Relaxed structures: TiBrCl

Films of TiBrCl with (100) faces were cut to different thicknesses. Each has the bulk's composition, and bare surfaces. Indices refer to the conventional cell of the ordered crystal (P4/nmm). On the cubic axes of the simpler crystal in which Cl and Br aren't told apart, (100) is of the type {110}. The in-plane lattice was held at the bulk's, and all atoms relaxed.

The (100) surface of TiBrCl (P4/nmm), 4.6 Å film, spin-polarized, relaxed in PBE (GPAW):
6
Lattice="4.5801 0 0 0 6.4511 0 0 0 15.2902" pbc="T T F"
Br 0 6.417 6.237
Cl 0 3.088 6.499
Ti 2.29 1.652 6.932
Ti 0 4.799 8.358
Cl 2.29 3.363 8.792
Br 2.29 0.034 9.053

The (100) surface of TiBrCl (P4/nmm), 6.9 Å film, spin-polarized, relaxed in PBE (GPAW):
9
Lattice="4.5801 0 0 0 6.4511 0 0 0 17.5805" pbc="T T F"
Br 0 0.165 6.08
Cl 0 3.286 6.608
Ti 2.29 1.663 6.734
Cl 2.29 3.105 8.79
Ti 0 4.623 8.79
Br 2.29 6.296 8.79
Ti 2.29 1.663 10.847
Cl 0 3.286 10.973
Br 0 0.165 11.5

The (100) surface of TiBrCl (P4/nmm), 9.2 Å film, spin-polarized, relaxed in PBE (GPAW):
12
Lattice="4.5801 0 0 0 6.4511 0 0 0 19.8707" pbc="T T F"
Br 0 5.855 6.055
Cl 0 2.527 6.537
Ti 2.29 1.03 6.783
Ti 0 4.217 8.41
Br 2.29 5.713 8.704
Cl 2.29 2.574 8.878
Cl 0 3.877 10.993
Br 0 0.738 11.167
Ti 2.29 2.234 11.46
Ti 0 5.421 13.088
Cl 2.29 3.925 13.333
Br 2.29 0.597 13.816

The (100) surface of TiBrCl (P4/nmm), 11.5 Å film, spin-polarized, relaxed in PBE (GPAW):
15
Lattice="4.5801 0 0 0 6.4511 0 0 0 22.161" pbc="T T F"
Br 0 0.523 5.661
Ti 2.29 1.782 6.631
Cl 0 3.523 6.658
Br 2.29 6.152 8.446
Cl 2.29 2.946 8.925
Ti 0 4.554 8.872
Ti 2.29 1.535 11.08
Cl 0 3.172 11.08
Br 0 6.391 11.08
Cl 2.29 2.946 13.236
Ti 0 4.554 13.289
Br 2.29 6.152 13.715
Ti 2.29 1.782 15.53
Cl 0 3.523 15.503
Br 0 0.523 16.5
